Relaxed surfaces of Sc5Se2 (C2/c)

Miller indices refer to the conventional cell with roughly a = 15.2 Å, b = 6.3 Å, c = 6.5 Å, beta = 96.6°. A slab's termination, or an adsorbate's site, needn't be the most stable one. Unless it was free, the lattice is the bulk crystal's, which may come from another functional.

A (201) slab (30 Sc and 12 Se atoms), relaxed in r2SCAN+rVV10:
42
Lattice="6.2444 0 0 3.1222 10.5435 0 0 0 27.6642" pbc="T T F"
Se 5.779 7.84 7.568
Sc 2.791 2.819 7.73
Sc 7.043 5.616 8.137
Sc 5.904 0.964 8.153
Se 5.284 3.592 8.347
Sc 5.742 10.397 8.439
Sc 3.29 8.188 8.538
Sc 3.577 5.179 9.784
Se 7.832 9.638 10.07
Sc 0.997 3.032 10.244
Sc 4.136 2.04 10.449
Sc 5.788 7.878 10.363
Se 7.354 5.692 10.787
Sc 3.866 10.491 11.08
Sc 2.74 7.528 11.903
Se 2.265 1.793 12.383
Sc 5.452 5.429 12.635
Sc 7.031 10.152 12.601
Sc 2.362 4.475 12.902
Se 5.061 8.291 12.931
Sc 5.956 2.29 13.225
Sc 3.411 9.819 14.439
Se 4.306 3.817 14.733
Sc 7.005 7.634 14.762
Sc 3.914 6.679 15.03
Sc 2.336 1.957 15.063
Se 7.101 10.316 15.282
Sc 6.627 4.58 15.762
Sc 5.5 1.617 16.584
Se 2.013 6.417 16.877
Sc 5.231 10.069 17.215
Sc 3.579 4.231 17.301
Sc 8.369 9.077 17.421
Se 1.534 2.47 17.594
Sc 5.79 6.93 17.88
Sc 6.077 3.92 19.127
Sc 3.624 1.712 19.225
Se 4.082 8.517 19.317
Sc 0.34 0.601 19.512
Sc 2.323 6.493 19.528
Sc 6.576 9.29 19.935
Se 3.587 4.269 20.096
